Relaxed crystal structures

IrPt3Ge4 (P21/m), relaxed in r2SCAN:
{"group": "P2_1/m", "cell": {"a": 5.638, "b": 3.712, "c": 12.331, "beta": 90.23}, "sites": [["Ir", "2e", 0.0061, 0.25, 0.348], ["Pt", "2e", 0.5013, 0.25, 0.9017], ["Pt", "2e", 0.505, 0.25, 0.403], ["Pt", "2e", 1.0006, 0.25, 0.8467], ["Ge", "2e", 0.3005, 0.25, 0.7023], ["Ge", "2e", 0.314, 0.25, 0.2091], ["Ge", "2e", 0.8134, 0.25, 0.0436], ["Ge", "2e", 0.826, 0.25, 0.5428]]}

IrPt3Sn4 (P-3m1), relaxed in r2SCAN:
{"group": "P-3m1", "cell": {"a": 4.1, "c": 11.029}, "sites": [["Ir", "1a", 0, 0, 0], ["Pt", "2c", 0, 0, 0.2497], ["Pt", "1b", 0, 0, 0.5], ["Sn", "2d", "1/3", "2/3", 0.1188], ["Sn", "2d", "1/3", "2/3", 0.6266]]}

PdPt3Sn4 (P-3m1), relaxed in r2SCAN:
{"group": "P-3m1", "cell": {"a": 4.13, "c": 10.974}, "sites": [["Pd", "1a", 0, 0, 0], ["Pt", "2c", 0, 0, 0.2498], ["Pt", "1b", 0, 0, 0.5], ["Sn", "2d", "1/3", "2/3", 0.1277], ["Sn", "2d", "1/3", "2/3", 0.6244]]}

IrPt3Sb4 (P-3m1), relaxed in r2SCAN:
{"group": "P-3m1", "cell": {"a": 4.141, "c": 11.062}, "sites": [["Ir", "1a", 0, 0, 0], ["Pt", "2c", 0, 0, 0.2482], ["Pt", "1b", 0, 0, 0.5], ["Sb", "2d", "1/3", "2/3", 0.1169], ["Sb", "2d", "1/3", "2/3", 0.6262]]}

PdPt3Hg4 (P4/mmm), relaxed in PBEsol:
{"group": "P4/mmm", "cell": {"a": 5.98, "c": 3.824}, "sites": [["Pd", "1a", 0, 0, 0], ["Pt", "1c", 0.5, 0.5, 0], ["Pt", "2f", 0, 0.5, 0], ["Hg", "4k", 0.2489, 0.2489, 0.5]]}

PdPt3Pb4 (P-3m1), relaxed in r2SCAN:
{"group": "P-3m1", "cell": {"a": 4.307, "c": 11.071}, "sites": [["Pd", "1a", 0, 0, 0], ["Pt", "2c", 0, 0, 0.25], ["Pt", "1b", 0, 0, 0.5], ["Pb", "2d", "1/3", "2/3", 0.1266], ["Pb", "2d", "1/3", "2/3", 0.6245]]}

Pt3AuPb4 (P-3m1), relaxed in r2SCAN:
{"group": "P-3m1", "cell": {"a": 4.41, "c": 11.033}, "sites": [["Au", "1a", 0, 0, 0], ["Pt", "2c", 0, 0, 0.2533], ["Pt", "1b", 0, 0, 0.5], ["Pb", "2d", "1/3", "2/3", 0.1392], ["Pb", "2d", "1/3", "2/3", 0.6209]]}

IrPt3Pb4 (P21/m), relaxed in r2SCAN:
{"group": "P2_1/m", "cell": {"a": 5.562, "b": 4.257, "c": 14.822, "beta": 90.01}, "sites": [["Ir", "2e", -0.0019, 0.25, 0.3752], ["Pt", "2e", 0.5013, 0.25, 0.8714], ["Pt", "2e", 0.4984, 0.25, 0.3786], ["Pt", "2e", 0.0013, 0.25, 0.8751], ["Pb", "2e", 0.2455, 0.25, 0.7048], ["Pb", "2e", 0.2453, 0.25, 0.2127], ["Pb", "2e", 0.7454, 0.25, 0.0412], ["Pb", "2e", 0.7626, 0.25, 0.5415]]}

RhPt3Sb4 (P-3m1), relaxed in r2SCAN:
{"group": "P-3m1", "cell": {"a": 4.121, "c": 11.098}, "sites": [["Rh", "1a", 0, 0, 0], ["Pt", "2c", 0, 0, 0.2475], ["Pt", "1b", 0, 0, 0.5], ["Sb", "2d", "1/3", "2/3", 0.1186], ["Sb", "2d", "1/3", "2/3", 0.6267]]}

PdPt3Bi4 (P-3m1), relaxed in PBEsol:
{"group": "P-3m1", "cell": {"a": 4.338, "c": 11.038}, "sites": [["Pd", "1a", 0, 0, 0], ["Pt", "2c", 0, 0, 0.2499], ["Pt", "1b", 0, 0, 0.5], ["Bi", "2d", "1/3", "2/3", 0.1258], ["Bi", "2d", "1/3", "2/3", 0.6254]]}

NiPt3Sn4 (P-3m1), relaxed in PBEsol:
{"group": "P-3m1", "cell": {"a": 4.079, "c": 10.656}, "sites": [["Ni", "1a", 0, 0, 0], ["Pt", "2c", 0, 0, 0.2413], ["Pt", "1b", 0, 0, 0.5], ["Sn", "2d", "1/3", "2/3", 0.1113], ["Sn", "2d", "1/3", "2/3", 0.6299]]}

CsPt3S4 (P6/mmm), relaxed in PBEsol:
{"group": "P6/mmm", "cell": {"a": 6.116, "c": 6.526}, "sites": [["Cs", "1b", 0, 0, 0.5], ["Pt", "3f", 0.5, 0, 0], ["S", "4h", "1/3", "2/3", 0.2331]]}

RhPt3Sb4 (P2/m), relaxed in r2SCAN:
{"group": "P2/m", "cell": {"a": 5.532, "b": 4.125, "c": 7.151, "beta": 90.15}, "sites": [["Rh", "1a", 0, 0, 0], ["Pt", "1d", 0.5, 0, 0], ["Pt", "1f", 0, 0.5, 0.5], ["Pt", "1h", 0.5, 0.5, 0.5], ["Sb", "2m", 0.2472, 0, 0.3286], ["Sb", "2n", 0.243, 0.5, 0.838]]}

PdPt3Pb4 (P21/m), relaxed in r2SCAN:
{"group": "P2_1/m", "cell": {"a": 6.733, "b": 3.998, "c": 12.73, "beta": 89.71}, "sites": [["Pd", "2e", -0.0144, 0.25, 0.3386], ["Pt", "2e", 0.4876, 0.25, 0.9113], ["Pt", "2e", 0.4888, 0.25, 0.4074], ["Pt", "2e", -0.0173, 0.25, 0.8399], ["Pb", "2e", 0.3088, 0.25, 0.7032], ["Pb", "2e", 0.3091, 0.25, 0.2004], ["Pb", "2e", 0.8085, 0.25, 0.0506], ["Pb", "2e", 0.8036, 0.25, 0.5493]]}

PdPt3Pb4 (P-62m), relaxed in r2SCAN:
{"group": "P-62m", "cell": {"a": 11.616, "c": 4.737}, "sites": [["Pd", "3f", 0.2552, 0, 0], ["Pt", "3f", 0.758, 0, 0], ["Pt", "6j", 0.2707, 0.5004, 0], ["Pb", "1a", 0, 0, 0], ["Pb", "3f", 0.4905, 0, 0], ["Pb", "2d", "1/3", "2/3", 0.5], ["Pb", "6k", 0.1662, 0.3328, 0.5]]}

PdPt3Pb4 (P63/mmc), relaxed in r2SCAN:
{"group": "P6_3/mmc", "cell": {"a": 8.621, "c": 5.528}, "sites": [["Pd", "2a", 0, 0, 0], ["Pt", "6g", 0.5, 0, 0], ["Pb", "6h", 0.1659, 0.3318, 0.25], ["Pb", "2d", "1/3", "2/3", 0.75]]}
